Relaxed structures from a DFT study of these cases:
- an O vacancy with added H near the interface of amorphous SiO2 on amorphous InGaZnO4 (model 2)
- an O vacancy near the interface of amorphous SiO2 on amorphous InGaZnO4 (model 2)

They can include metastable forms and reference structures, such as a clean host or a free molecule. Learned potentials proposed many of the starting structures, and made any amorphous part.

A periodic cell (Ga20HIn20O149Si35Zn20, charge +1), relaxed in r2SCAN:
245
Lattice="11 0 0 0 11 0 0 0 26.7144" pbc="T T T"
In 8.316 5.69 0.032
O 1.293 6.984 0.058
In 10.986 9.1 0.084
O 6.966 1.381 0.194
O 3.534 9.098 0.174
Zn 8.976 1.136 0.253
Zn 10.683 3.437 0.564
O 7.223 3.887 0.552
O 6.694 6.86 0.718
O 6.832 9.437 0.926
Zn 5.885 0.089 1.023
O 9.739 10.565 1.034
Ga 2.542 10.549 1.147
Zn 2.727 7.642 1.289
O 9.829 7.833 1.318
Zn 2.345 2.597 1.691
O 3.96 6.275 1.715
Zn 10.993 6.325 1.7
O 9.527 2.399 1.806
O 1.461 9.172 1.832
O 4.23 0.026 1.862
O 0.97 4.151 1.913
O 9.131 5.342 2.03
O 1.626 0.889 2.163
In 8.543 9.208 2.283
Zn 10.559 0.732 2.468
In 7.906 3.459 2.622
In 5.751 6.654 2.587
O 3.456 3.348 3.009
O 1.382 6.784 3.009
In 2.86 5.304 3.236
O 6.612 2.041 3.439
O 7.48 7.658 3.413
Ga 4.547 10.238 3.537
O 6.812 5.1 3.626
O 8.921 10.813 3.581
In 0.099 3.596 3.717
Ga 8.614 6.058 3.736
Ga 1.529 8.549 3.659
O 3.461 8.754 3.766
O 6.358 10.183 3.819
Zn 4.792 2.416 4.02
O 0.169 1.647 4.247
Zn 1.931 0.836 4.295
O 9.232 4.13 4.383
O 4.461 6.283 4.427
O 3.872 0.642 4.528
Ga 7.349 0.679 4.477
O 0.907 10.016 4.64
O 9.879 6.969 4.694
Zn 10.139 0.098 5.143
O 1.532 4.633 5.063
Zn 6.843 8.621 5.111
Ga 5.773 5.158 5.315
H 9.175 8.298 5.353
Ga 3.692 7.75 5.475
O 4.573 3.672 5.61
O 1.714 7.77 5.596
O 8.661 1.274 5.725
O 8.69 9.005 5.887
In 0.258 6.201 6.045
O 5.049 9.027 5.966
Ga 2.769 3.637 6.157
O 6.625 6.741 6.154
O 6.221 0.956 6.276
O 2.364 1.823 6.287
In 9.059 3.254 6.391
O 7.08 4.237 6.365
In 4.326 0.091 6.547
Ga 1.077 9.448 6.51
O 3.927 6.716 7.029
O 10.999 10.957 6.954
O 9.569 5.268 7.133
Zn 6.13 2.754 7.249
O 2.708 9.87 7.247
Ga 7.773 5.823 7.312
Zn 7.883 0.534 7.432
Ga 0.9 1.491 7.43
O 10.9 3.025 7.409
Zn 5.546 7.727 7.512
Ga 9.405 8.762 7.648
O 2.715 4.19 7.902
O 8.025 2.378 8.146
O 0.988 6.215 8.12
O 8.309 7.407 8.347
Ga 2.908 6.04 8.374
O 4.404 0.639 8.593
O 8.439 10.113 8.591
Zn 10.996 4.539 8.661
Zn 3.31 2.585 8.881
O 5.349 3.114 8.966
O 7.166 5.299 9.045
O 5.41 8.77 9.032
O 1.672 1.465 9.099
Ga 0.618 7.904 9.235
In 3.522 9.737 9.186
O 2.536 7.768 9.547
Ga 8.586 2.766 9.837
O 4.139 5.799 9.793
Ga 8.715 6.208 9.82
Ga 5.63 4.692 9.895
O 0.496 9.655 10.027
Zn 9.799 10.613 9.964
O 9.94 1.545 10.127
O 9.483 4.433 10.153
O 10.35 7.094 10.283
In 7 8.943 10.302
In 5.244 1.376 10.427
Ga 0.669 2.027 10.514
O 3.676 2.683 10.848
O 1.024 3.852 10.809
O 7.327 2.191 11.088
Ga 3.682 7.101 11.139
O 3.48 10.623 11.064
O 7.87 7.145 11.178
O 6.086 10.652 11.271
O 8.706 9.766 11.441
Ga 2.713 3.945 11.664
O 5.894 4.776 11.723
In 1.55 10.165 11.75
O 5.294 7.897 11.846
Zn 10.579 4.721 11.92
O 0.886 1.148 12.097
O 2.971 5.71 12.24
In 9.646 7.983 12.254
O 2.688 8.293 12.27
In 7.606 0.421 12.423
Zn 6.892 3.423 12.668
In 6.674 6.437 12.771
In 4.371 9.66 12.764
O 10.756 6.332 12.883
Zn 1.45 7.071 13.173
O 0.284 9.101 13.289
O 2.563 3.444 13.429
O 6.163 1.858 13.463
O 8.055 4.773 13.522
O 10.312 3.492 13.589
O 8.984 0.716 13.816
O 8.141 7.63 13.818
O 2.43 10.512 13.795
In 0.92 2.135 13.899
O 5.606 10.496 14.164
In 3.448 5.096 14.272
O 5.262 6.244 14.401
Si 1.123 9.879 14.483
Si 9.15 4.126 14.564
Si 5.598 1.012 14.74
O 0.159 0.098 14.994
Si 9.516 0.002 15.132
O 2.154 6.525 15.073
O 4.14 1.551 15.214
O 8.965 9.514 15.347
O 8.268 3.047 15.398
Si 8.154 8.131 15.358
O 4.012 8.259 15.607
O 1.624 2.489 15.738
O 9.835 5.023 15.75
Si 5.284 7.256 15.705
O 6.588 8.166 15.801
O 1.42 8.935 15.751
O 6.585 1.166 16.03
Si 2.507 7.786 16.05
Si 3.152 2.422 16.133
O 3.864 3.997 16.151
O 9.181 0.822 16.471
Si 7.969 1.882 16.472
O 8.854 7.245 16.493
O 5.069 6.237 16.948
Si 9.385 5.847 17.077
Si 4.637 4.757 17.423
O 2.538 7.52 17.627
O 3.166 1.951 17.665
O 5.909 3.903 17.841
O 8.222 5.088 17.909
O 7.968 2.441 17.984
O 10.547 6.177 18.154
O 0.746 0.779 18.413
Si 7.387 3.844 18.505
O 3.629 4.831 18.655
Si 2.02 1.767 18.784
Si 2.571 7.913 19.197
O 1.395 3.179 19.264
O 9.87 9.771 19.268
O 2.979 9.452 19.454
Si 10.853 0.053 19.571
Si 10.848 6.54 19.713
O 1.129 7.516 19.785
O 2.896 1.079 19.966
O 3.651 7.041 20.008
O 7.343 3.85 20.114
Si 3.786 5.448 20.154
O 9.915 1.131 20.363
O 9.687 7.419 20.445
O 0.106 5.136 20.502
Si 2.558 10.603 20.523
Si 9.293 8.983 20.612
O 0.96 10.518 20.644
Si 1.247 3.987 20.658
O 5.236 5.217 20.756
O 2.636 4.745 21.035
O 7.702 9.037 20.98
Si 6.491 4.431 21.363
Si 9.387 0.583 21.804
O 0.98 2.869 21.8
O 9.821 9.973 21.849
O 7.765 0.523 21.923
O 3.205 10.473 21.97
O 7.374 5.466 22.205
Si 7.247 9.991 22.241
O 5.902 3.234 22.277
O 5.657 9.833 22.347
O 10.029 1.515 22.956
Si 4.402 10.579 23.02
Si 0.455 2.255 23.186
O 4.888 1.07 23.396
O 9.637 4.971 23.404
O 8.839 7.381 23.373
Si 8.268 5.859 23.485
Si 5.328 2.596 23.622
O 7.851 9.706 23.733
O 1.371 1.192 24.03
O 3.968 3.325 24.196
O 0.48 3.462 24.257
O 0.943 5.997 24.371
Si 8.883 8.639 24.391
O 3.859 9.88 24.367
Si 10.779 4.878 24.512
O 6.464 2.765 24.783
O 7.519 5.588 24.864
O 3.175 7.338 24.941
O 10.318 9.154 24.859
Si 3.995 8.665 25.405
Si 2.059 6.306 25.5
O 5.578 8.331 25.477
Si 1.184 1.232 25.651
Si 3.469 3.458 25.721
O 8.172 8.128 25.794
O 2.781 4.896 25.958
O 10.207 4.893 26.061
O 10.753 1.78 26.185
O 2.361 2.32 26.257
O 1.514 10.783 26.29
Si 6.353 2.833 26.399
Si 6.752 8.225 26.551
O 4.746 3.092 26.698

A periodic cell (Ga20HIn20O149Si35Zn20, charge +2, net moment 1 μB), relaxed in r2SCAN:
245
Lattice="11 0 0 0 11 0 0 0 26.7144" pbc="T T T"
In 8.314 5.676 -0.001
O 1.311 6.978 0.048
In 10.996 9.12 0.067
Zn 8.989 1.153 0.235
O 6.98 1.384 0.203
O 3.592 9.114 0.158
Zn 10.705 3.449 0.538
O 7.232 3.886 0.547
O 6.699 6.852 0.703
O 6.846 9.428 0.908
Zn 5.887 0.069 0.977
O 9.752 10.586 1.022
Ga 2.574 10.566 1.11
Zn 2.773 7.65 1.222
O 9.886 7.873 1.358
Zn 2.374 2.628 1.652
Zn 0.022 6.326 1.656
O 3.958 6.277 1.722
O 9.559 2.428 1.809
O 1.514 9.171 1.784
O 4.247 0.044 1.853
O 0.99 4.181 1.895
O 9.137 5.367 2.017
O 1.645 0.913 2.127
In 8.558 9.229 2.265
Zn 10.581 0.752 2.441
In 7.922 3.48 2.606
In 5.761 6.66 2.568
O 1.361 6.783 3.045
O 3.424 3.342 3.052
In 2.854 5.316 3.239
O 7.485 7.676 3.396
O 6.633 2.08 3.457
Ga 4.564 10.264 3.527
O 6.819 5.119 3.618
Ga 1.562 8.559 3.584
O 8.94 10.837 3.567
In 0.1 3.606 3.681
Ga 8.622 6.08 3.717
O 3.482 8.771 3.781
O 6.373 10.209 3.813
Zn 4.814 2.447 4.03
Zn 1.98 0.903 4.199
O 0.2 1.665 4.249
O 9.25 4.15 4.377
O 4.469 6.296 4.427
O 3.891 0.665 4.525
Ga 7.376 0.7 4.46
O 0.972 10.066 4.53
O 9.838 6.994 4.744
Zn 10.162 0.107 5.114
O 1.523 4.646 5.08
Zn 6.838 8.63 5.075
Ga 5.788 5.178 5.305
H 9.179 8.252 5.356
Ga 3.724 7.766 5.469
O 4.574 3.698 5.641
O 1.699 7.819 5.62
O 8.689 1.261 5.735
O 8.695 9.017 5.848
In 0.259 6.209 6.035
O 5.082 9.039 5.971
Ga 2.758 3.647 6.172
O 6.641 6.75 6.165
O 6.23 1.012 6.256
O 2.39 1.823 6.327
O 7.108 4.249 6.333
Ga 1.258 9.549 6.337
In 9.08 3.247 6.374
In 4.364 0.132 6.548
O 0.05 10.849 6.925
O 3.918 6.747 7.034
O 9.608 5.24 7.138
Zn 6.115 2.811 7.232
O 2.784 9.89 7.248
Ga 7.803 5.805 7.296
Zn 7.838 0.599 7.436
Ga 0.909 1.443 7.436
O 10.896 2.965 7.427
Zn 5.564 7.73 7.516
Ga 9.193 8.839 7.642
O 2.645 4.22 7.92
O 8.011 2.425 8.144
O 0.971 6.3 8.147
O 8.357 7.37 8.344
Ga 2.916 6.06 8.383
O 4.449 0.638 8.61
O 8.376 10.186 8.595
Zn 0.018 4.515 8.65
Zn 3.29 2.593 8.884
O 5.319 3.147 8.943
O 7.161 5.313 9.026
O 1.679 1.422 9.104
O 5.419 8.744 9.053
In 3.563 9.753 9.203
Ga 0.676 7.813 9.42
O 2.566 7.772 9.602
Ga 8.592 2.745 9.841
O 4.146 5.814 9.799
Ga 8.7 6.176 9.846
Ga 5.632 4.707 9.89
O 0.436 9.598 9.995
Zn 9.722 10.578 10.02
O 9.937 1.508 10.1
O 9.478 4.412 10.159
O 10.326 7.051 10.348
In 5.28 1.418 10.418
Ga 0.66 2.001 10.508
In 6.862 8.883 10.484
O 3.669 2.666 10.839
O 1.017 3.832 10.789
O 7.323 2.167 11.086
O 3.426 10.581 11.082
Ga 3.683 7.088 11.18
O 7.847 7.094 11.207
O 6.017 10.671 11.314
O 8.634 9.726 11.476
Ga 2.703 3.921 11.665
O 5.898 4.755 11.716
In 1.504 10.137 11.737
Zn 10.574 4.695 11.934
O 5.289 7.908 11.888
O 0.857 1.121 12.091
O 2.973 5.681 12.248
In 9.611 7.952 12.307
O 2.664 8.261 12.309
In 7.537 0.392 12.49
Zn 6.906 3.407 12.666
In 6.668 6.385 12.818
In 4.299 9.673 12.83
O 10.746 6.305 12.91
Zn 1.441 7.028 13.211
O 0.247 9.11 13.266
O 2.541 3.413 13.42
O 6.14 1.877 13.484
O 8.059 4.753 13.523
O 10.311 3.477 13.595
O 8.975 0.712 13.814
O 8.115 7.602 13.842
O 2.399 10.503 13.799
In 0.905 2.103 13.904
O 5.618 10.509 14.163
In 3.428 5.051 14.293
O 5.239 6.217 14.408
Si 1.09 9.861 14.479
Si 9.155 4.117 14.576
Si 5.584 1.023 14.762
O 0.138 0.082 15
O 2.139 6.484 15.09
Si 9.492 10.994 15.137
O 4.113 1.526 15.221
O 8.932 9.508 15.329
O 8.276 3.038 15.408
Si 8.125 8.123 15.379
O 3.981 8.246 15.575
O 1.609 2.481 15.739
O 9.831 5.035 15.746
Si 5.254 7.243 15.706
O 1.38 8.889 15.722
O 6.556 8.155 15.805
O 6.57 1.18 16.045
Si 2.484 7.763 16.048
Si 3.133 2.403 16.148
O 3.854 3.973 16.16
O 9.16 0.804 16.479
Si 7.963 1.881 16.489
O 8.838 7.249 16.51
O 5.03 6.232 16.948
Si 9.384 5.851 17.083
Si 4.627 4.744 17.43
O 2.528 7.529 17.625
O 3.151 1.932 17.675
O 5.914 3.906 17.828
O 8.225 5.084 17.908
O 7.969 2.439 17.996
O 10.551 6.184 18.151
O 0.731 0.779 18.42
Si 7.387 3.846 18.506
O 3.626 4.811 18.666
Si 2.004 1.765 18.797
Si 2.567 7.916 19.199
O 1.386 3.183 19.262
O 9.858 9.771 19.273
O 2.975 9.454 19.454
Si 10.842 0.05 19.58
Si 10.845 6.544 19.713
O 1.127 7.517 19.788
O 2.879 1.082 19.981
O 3.651 7.038 19.996
O 7.341 3.859 20.111
Si 3.779 5.447 20.159
O 9.908 1.128 20.376
O 9.682 7.418 20.446
O 0.095 5.138 20.5
Si 2.548 10.601 20.526
Si 9.288 8.98 20.616
O 0.951 10.508 20.647
Si 1.238 3.993 20.654
O 5.226 5.217 20.767
O 2.623 4.752 21.039
O 7.698 9.03 20.987
Si 6.494 4.444 21.359
Si 9.383 0.578 21.816
O 0.968 2.874 21.795
O 7.762 0.518 21.944
O 9.815 9.966 21.859
O 3.197 10.468 21.972
O 7.383 5.487 22.184
Si 7.245 9.984 22.246
O 5.929 3.242 22.28
O 5.655 9.829 22.342
O 10.029 1.51 22.968
Si 4.405 10.585 23.005
Si 0.454 2.258 23.18
O 4.894 1.075 23.38
O 9.64 4.964 23.394
O 8.868 7.376 23.373
Si 8.277 5.861 23.466
Si 5.345 2.595 23.611
O 7.841 9.687 23.743
O 1.382 1.199 24.019
O 3.987 3.331 24.186
O 0.486 3.463 24.259
O 0.954 6.001 24.355
Si 8.897 8.636 24.384
O 3.875 9.892 24.363
Si 10.788 4.882 24.496
O 6.474 2.752 24.784
O 7.514 5.584 24.839
O 3.189 7.346 24.938
O 10.326 9.172 24.851
O 5.608 8.321 25.446
Si 4.027 8.669 25.38
Si 2.072 6.306 25.479
Si 1.198 1.239 25.635
Si 3.486 3.465 25.705
O 8.206 8.106 25.8
O 2.796 4.9 25.947
O 10.22 4.91 26.051
O 10.77 1.783 26.185
O 2.375 2.328 26.248
O 1.532 10.788 26.271
Si 6.359 2.829 26.395
Si 6.772 8.214 26.531
O 4.753 3.097 26.698

A periodic cell (Ga20HIn20O149Si35Zn20, charge +3), relaxed in r2SCAN:
245
Lattice="11 0 0 0 11 0 0 0 26.7144" pbc="T T T"
O 1.311 6.968 0.057
O 3.626 9.144 0.145
In 10.993 9.136 0.074
Zn 8.995 1.167 0.215
O 6.981 1.377 0.228
Zn 10.72 3.465 0.52
O 7.233 3.871 0.533
O 6.676 6.833 0.693
O 6.831 9.409 0.898
Zn 5.872 0.048 0.966
O 9.742 10.605 1.015
Ga 2.578 10.588 1.097
Zn 2.803 7.675 1.162
O 9.939 7.923 1.441
Zn 2.391 2.637 1.642
Zn 0.033 6.326 1.625
O 3.926 6.297 1.746
O 9.596 2.459 1.84
O 1.55 9.166 1.763
O 4.236 0.062 1.858
O 1.001 4.2 1.891
O 9.126 5.387 1.975
O 1.625 0.929 2.124
In 8.541 9.256 2.245
Zn 10.553 0.747 2.468
In 7.913 3.476 2.578
In 5.746 6.67 2.558
O 3.411 3.354 3.069
O 1.291 6.767 3.124
In 2.824 5.325 3.245
O 7.495 7.676 3.385
O 6.63 2.106 3.469
Ga 1.555 8.555 3.544
Ga 4.546 10.278 3.531
O 8.924 10.871 3.542
In 0.083 3.556 3.637
O 6.806 5.122 3.598
Ga 8.581 6.061 3.654
O 3.458 8.781 3.811
O 6.359 10.233 3.785
Zn 4.808 2.464 4.035
Zn 1.957 0.899 4.16
O 0.183 1.646 4.311
O 9.268 4.211 4.349
O 4.485 6.309 4.434
O 3.861 0.679 4.519
Ga 7.37 0.715 4.455
O 0.959 10.048 4.5
O 9.799 6.973 4.788
Zn 6.864 8.677 5.047
O 1.529 4.621 5.095
H 9.401 7.827 5.126
Zn 10.085 10.989 5.162
Ga 5.806 5.206 5.307
Ga 3.74 7.779 5.472
O 8.682 1.262 5.745
O 4.588 3.716 5.671
O 1.668 7.817 5.685
O 8.66 9.191 5.801
O 5.1 9.048 5.968
In 0.335 6.157 6.078
O 6.204 1.067 6.232
Ga 2.766 3.637 6.199
O 6.702 6.791 6.184
In 9.127 3.229 6.35
O 7.149 4.282 6.301
Ga 1.339 9.585 6.288
O 2.44 1.808 6.406
In 4.35 0.187 6.551
O 0.072 10.763 6.947
O 3.919 6.741 7.029
O 9.689 5.187 7.08
Zn 6.098 2.883 7.195
Ga 7.901 5.811 7.249
O 2.829 9.894 7.257
O 10.915 2.911 7.448
Zn 7.767 0.695 7.45
Ga 0.915 1.383 7.458
Zn 5.554 7.717 7.511
Ga 8.674 8.963 7.552
O 2.608 4.235 7.945
O 8.011 2.5 8.14
O 0.974 6.337 8.201
O 8.728 7.337 8.245
Ga 2.933 6.075 8.405
O 4.487 0.665 8.625
Zn 0.106 4.448 8.692
O 8.238 10.282 8.675
Zn 3.29 2.573 8.877
O 5.341 3.207 8.925
O 7.179 5.481 8.969
O 5.48 8.751 9.041
O 1.693 1.371 9.122
In 3.623 9.772 9.216
Ga 0.725 7.748 9.553
O 2.603 7.782 9.635
Ga 8.616 2.734 9.843
O 4.181 5.846 9.798
Ga 5.686 4.768 9.851
Ga 8.745 6.194 9.859
O 0.381 9.542 9.965
O 9.946 1.478 10.058
O 9.473 4.412 10.149
Zn 9.683 10.554 10.068
In 5.343 1.486 10.408
Ga 0.661 1.972 10.507
O 10.373 6.984 10.458
In 6.798 8.9 10.596
O 3.672 2.651 10.819
O 1.008 3.819 10.751
O 7.351 2.164 11.092
O 3.395 10.523 11.101
Ga 3.683 7.082 11.214
O 7.848 7.109 11.192
O 5.981 10.713 11.325
O 8.604 9.723 11.518
Ga 2.702 3.898 11.649
O 5.961 4.759 11.668
In 1.472 10.111 11.718
Zn 10.575 4.7 11.946
O 5.274 7.92 11.928
O 0.835 1.096 12.088
O 2.982 5.651 12.239
O 2.63 8.226 12.344
In 9.602 7.939 12.357
In 7.487 0.379 12.553
Zn 6.942 3.41 12.665
In 6.677 6.366 12.824
In 4.24 9.671 12.896
O 10.726 6.282 12.984
Zn 1.432 6.981 13.248
O 0.214 9.133 13.24
O 2.522 3.386 13.396
O 6.116 1.916 13.491
O 8.077 4.757 13.519
O 10.315 3.47 13.59
O 8.973 0.719 13.816
O 8.089 7.599 13.845
O 2.375 10.499 13.803
In 0.891 2.08 13.908
O 5.636 10.538 14.142
In 3.422 5.005 14.297
O 5.231 6.188 14.391
Si 1.064 9.848 14.472
Si 9.169 4.119 14.581
Si 5.572 1.049 14.767
O 0.124 0.068 15.013
O 2.139 6.435 15.102
Si 9.476 10.993 15.144
O 4.089 1.506 15.223
O 8.902 9.508 15.311
O 8.286 3.037 15.402
Si 8.101 8.122 15.386
O 3.96 8.23 15.523
O 1.598 2.482 15.733
O 9.836 5.039 15.75
Si 5.233 7.225 15.684
O 1.348 8.837 15.681
O 6.529 8.146 15.795
O 6.559 1.204 16.045
Si 2.473 7.737 16.034
Si 3.115 2.386 16.158
O 3.848 3.949 16.161
O 9.142 0.797 16.485
Si 7.961 1.89 16.492
O 8.826 7.251 16.505
O 4.995 6.224 16.927
Si 9.381 5.856 17.085
Si 4.615 4.736 17.429
O 2.53 7.54 17.611
O 3.132 1.915 17.681
O 5.912 3.912 17.818
O 8.218 5.093 17.903
O 7.972 2.449 17.995
O 10.545 6.197 18.15
O 0.71 0.782 18.428
Si 7.383 3.854 18.503
O 3.617 4.803 18.664
Si 1.985 1.763 18.808
Si 2.565 7.92 19.189
O 1.376 3.188 19.261
O 9.837 9.775 19.283
O 2.968 9.46 19.439
Si 10.826 0.049 19.589
Si 10.842 6.551 19.714
O 1.127 7.519 19.778
O 2.858 1.084 19.994
O 3.652 7.041 19.979
O 7.334 3.861 20.105
Si 3.771 5.45 20.154
O 9.899 1.127 20.394
O 0.086 5.143 20.498
O 9.684 7.42 20.456
Si 2.534 10.594 20.521
Si 9.282 8.979 20.629
O 0.938 10.496 20.645
Si 1.23 4.001 20.652
O 5.217 5.217 20.764
O 2.614 4.761 21.037
O 7.695 9.022 21.008
Si 6.494 4.457 21.349
Si 9.378 0.576 21.834
O 0.96 2.884 21.796
O 9.809 9.964 21.876
O 7.759 0.512 21.976
O 3.189 10.444 21.964
O 7.393 5.513 22.149
O 5.948 3.264 22.293
Si 7.243 9.975 22.265
O 5.654 9.822 22.354
O 10.028 1.511 22.984
Si 4.398 10.588 22.988
Si 0.451 2.263 23.178
O 4.874 1.087 23.339
O 9.633 4.951 23.387
Si 8.276 5.859 23.442
O 8.889 7.366 23.386
Si 5.343 2.594 23.599
O 7.831 9.666 23.768
O 1.384 1.206 24.02
O 3.992 3.335 24.187
O 0.489 3.467 24.265
O 0.949 6.008 24.353
Si 8.901 8.625 24.395
O 3.876 9.912 24.36
Si 10.784 4.885 24.484
O 6.465 2.713 24.788
O 7.485 5.571 24.801
O 3.179 7.361 24.95
O 10.323 9.174 24.868
O 5.614 8.31 25.423
Si 4.037 8.682 25.361
Si 2.069 6.306 25.474
Si 1.194 1.249 25.63
Si 3.487 3.469 25.7
O 8.219 8.072 25.82
O 2.8 4.906 25.945
O 10.213 4.921 26.043
O 10.766 1.794 26.188
O 2.372 2.336 26.253
O 1.526 10.798 26.274
Si 6.35 2.808 26.392
Si 6.766 8.196 26.518
O 4.748 3.094 26.704
In 8.285 5.655 26.665

A periodic cell (Ga20HIn20O149Si35Zn20, charge +3), relaxed in HSE06:
245
Lattice="11 0 0 0 11 0 0 0 26.7144" pbc="T T T"
In 8.389 5.649 0.034
O 6.996 1.326 0.074
O 3.534 9.019 0.139
O 7.339 3.797 0.539
Zn 10.849 3.472 0.744
O 6.768 6.837 0.719
O 9.627 10.482 0.776
Zn 5.816 0.055 0.858
O 6.751 9.398 0.853
Ga 2.537 10.449 1.087
Zn 2.71 7.504 1.211
O 9.796 7.801 1.24
O 4.146 0.162 1.745
O 3.999 6.175 1.678
O 1.387 9.179 1.794
Zn 2.611 2.425 1.897
Zn 10.545 0.605 2.067
O 9.088 5.341 2.059
In 8.507 9.168 2.112
O 9.851 2.455 2.221
O 1.197 3.923 2.159
O 1.513 0.854 2.28
Zn 10.768 6.541 2.269
In 5.761 6.644 2.532
In 8.027 3.509 2.634
O 1.551 6.799 2.876
In 2.866 5.171 3.133
O 3.709 3.3 3.167
O 6.674 2.126 3.303
O 7.474 7.752 3.391
Ga 4.519 10.423 3.448
O 9.082 10.754 3.429
Ga 1.628 8.565 3.582
O 3.53 8.88 3.61
O 6.339 10.364 3.646
O 6.853 5.18 3.694
In 0.112 3.31 3.847
Ga 8.547 6.1 3.763
Ga 7.562 0.727 4.072
Zn 1.819 0.608 4.211
O 10.091 6.911 4.294
Zn 4.963 2.458 4.362
O 9.306 4.128 4.423
O 4.539 6.405 4.352
O 3.712 0.68 4.546
O 0.846 9.93 4.651
O 1.542 4.643 5.036
Zn 6.835 8.838 4.968
Zn 10.08 0.069 5.151
O 0.495 1.661 5.249
Ga 3.778 7.83 5.327
Ga 5.814 5.413 5.365
O 1.888 7.747 5.394
O 8.611 1.454 5.455
In 0.315 6.257 5.844
O 4.562 4.06 5.87
O 4.978 9.198 5.886
O 5.797 1.504 6.112
O 6.77 6.989 6.104
O 7.734 9.987 6.249
Ga 2.774 4.068 6.342
In 9 3.352 6.408
O 7.126 4.468 6.426
In 4.258 0.162 6.511
Ga 1.077 9.27 6.48
O 2.637 2.32 6.938
O 9.69 5.375 6.91
Zn 7.436 0.775 6.983
O 4.115 6.863 6.96
O 10.518 10.344 6.965
Ga 0.847 1.725 7.19
Zn 5.936 3.112 7.246
Ga 7.976 6.055 7.185
O 2.58 10.038 7.249
Zn 5.678 8.016 7.391
O 0.385 7.803 7.466
Ga 8.924 9.529 7.538
O 10.709 3.052 7.65
H 9.818 7.475 7.668
O 2.058 5.061 7.8
O 8.871 7.696 7.83
O 7.94 2.316 8.08
Ga 3.178 6.399 8.41
O 4.498 0.559 8.607
Zn 0.314 4.535 8.738
Zn 3.107 2.014 8.837
O 1.336 1.139 8.928
O 7.313 5.713 8.933
O 5.481 3.288 9.072
O 5.361 8.671 9.098
In 3.53 9.678 9.122
O 8.118 10.073 9.085
Ga 0.532 7.731 9.335
O 2.39 7.75 9.425
O 10.607 6.162 9.566
Ga 8.492 2.512 9.821
Ga 5.849 4.888 9.833
O 4.334 5.974 9.796
Ga 8.823 5.865 10.017
O 9.823 1.341 10.209
Zn 9.524 10.478 10.349
In 5.356 1.476 10.351
Ga 0.552 1.833 10.443
In 6.879 8.937 10.489
O 10.973 9.063 10.511
O 9.113 4.123 10.551
O 3.543 2.495 10.654
O 0.957 3.661 10.731
O 3.242 10.439 10.975
O 7.252 2.002 11.137
O 8.146 7.116 11.171
Ga 3.942 6.945 11.368
O 5.845 10.663 11.36
Ga 2.666 3.765 11.582
O 6.127 4.836 11.639
O 8.45 9.696 11.833
In 1.449 9.972 11.773
Zn 10.505 4.519 11.993
O 5.497 7.866 11.96
O 0.835 0.985 12.051
O 3.103 5.495 12.197
O 2.832 8.137 12.282
O 10.87 6.353 12.431
In 9.655 8.04 12.428
Zn 7.002 3.376 12.609
In 7.339 0.318 12.694
In 4.327 9.716 12.731
In 6.862 6.358 12.856
Zn 1.483 6.978 13.178
O 2.559 3.299 13.345
O 0.38 8.934 13.392
O 6.105 1.982 13.59
O 8.12 4.653 13.59
O 10.388 3.443 13.685
O 2.433 10.436 13.773
O 8.919 0.662 13.888
In 0.941 1.998 13.866
O 8.31 7.411 13.949
O 5.64 10.573 14.12
In 3.449 4.937 14.267
O 5.277 6.122 14.349
Si 1.173 9.809 14.552
Si 9.2 4.037 14.662
Si 5.578 1.058 14.824
O 0.152 0.011 14.973
O 2.18 6.448 15.027
Si 9.5 10.924 15.166
O 4.093 1.457 15.297
O 8.999 9.408 15.321
O 8.378 2.949 15.512
Si 8.198 8.027 15.45
O 4.046 8.144 15.57
O 1.617 2.445 15.693
Si 5.308 7.133 15.658
O 6.601 8.067 15.72
O 9.837 5.036 15.78
O 1.501 8.88 15.804
O 6.585 1.141 16.088
Si 2.556 7.686 16.053
Si 3.111 2.369 16.183
O 3.856 3.924 16.159
O 9.163 0.672 16.541
Si 7.998 1.785 16.56
O 8.832 7.207 16.656
O 5.119 6.128 16.905
Si 9.387 5.78 17.161
Si 4.666 4.674 17.434
O 2.591 7.417 17.622
O 3.111 1.935 17.709
O 5.928 3.804 17.838
O 8.234 4.973 17.94
O 7.979 2.334 18.066
O 10.563 6.074 18.215
O 0.731 0.748 18.429
Si 7.388 3.747 18.55
O 3.668 4.784 18.664
Si 1.988 1.73 18.844
Si 2.59 7.858 19.19
O 1.374 3.138 19.329
O 9.847 9.743 19.256
O 2.998 9.398 19.437
Si 10.85 10.998 19.578
Si 10.869 6.501 19.756
O 1.137 7.487 19.754
O 2.878 1.018 19.992
O 3.65 6.991 20.02
O 7.332 3.781 20.15
Si 3.811 5.405 20.166
O 9.947 1.093 20.383
O 9.699 7.391 20.449
Si 2.555 10.529 20.52
O 0.148 5.127 20.581
Si 9.283 8.948 20.594
O 0.959 10.424 20.619
Si 1.268 3.96 20.716
O 5.27 5.214 20.751
O 7.691 9.009 20.946
O 2.68 4.684 21.053
Si 6.478 4.384 21.384
Si 9.393 0.537 21.802
O 9.809 9.927 21.837
O 7.773 0.499 21.901
O 0.994 2.852 21.866
O 3.183 10.409 21.979
Si 7.235 9.972 22.194
O 5.827 3.201 22.267
O 7.371 5.375 22.257
O 5.648 9.838 22.305
O 10.035 1.444 22.979
Si 4.396 10.556 23.004
Si 0.45 2.201 23.218
O 4.858 1.046 23.405
O 8.819 7.325 23.354
O 9.61 4.901 23.497
Si 8.259 5.808 23.519
Si 5.287 2.573 23.623
O 7.832 9.674 23.69
O 1.355 1.155 24.094
O 3.941 3.292 24.233
O 0.439 3.368 24.329
O 0.94 5.902 24.325
Si 8.867 8.607 24.33
O 3.902 9.861 24.374
Si 10.778 4.801 24.571
O 6.452 2.774 24.756
O 3.197 7.298 24.804
O 10.302 9.134 24.78
O 7.522 5.595 24.915
Si 2.071 6.301 25.4
O 5.561 8.209 25.439
Si 3.996 8.6 25.351
Si 1.193 1.27 25.705
Si 3.478 3.467 25.759
O 8.172 8.148 25.758
O 2.784 4.911 25.959
O 10.268 4.818 26.14
O 10.751 1.78 26.316
O 2.375 2.328 26.331
O 1.489 10.808 26.331
Si 6.387 2.825 26.371
Zn 8.936 0.943 26.488
Si 6.746 8.161 26.49
O 1.325 7.099 26.599
O 4.788 3.107 26.709
In 0.019 8.933 26.67
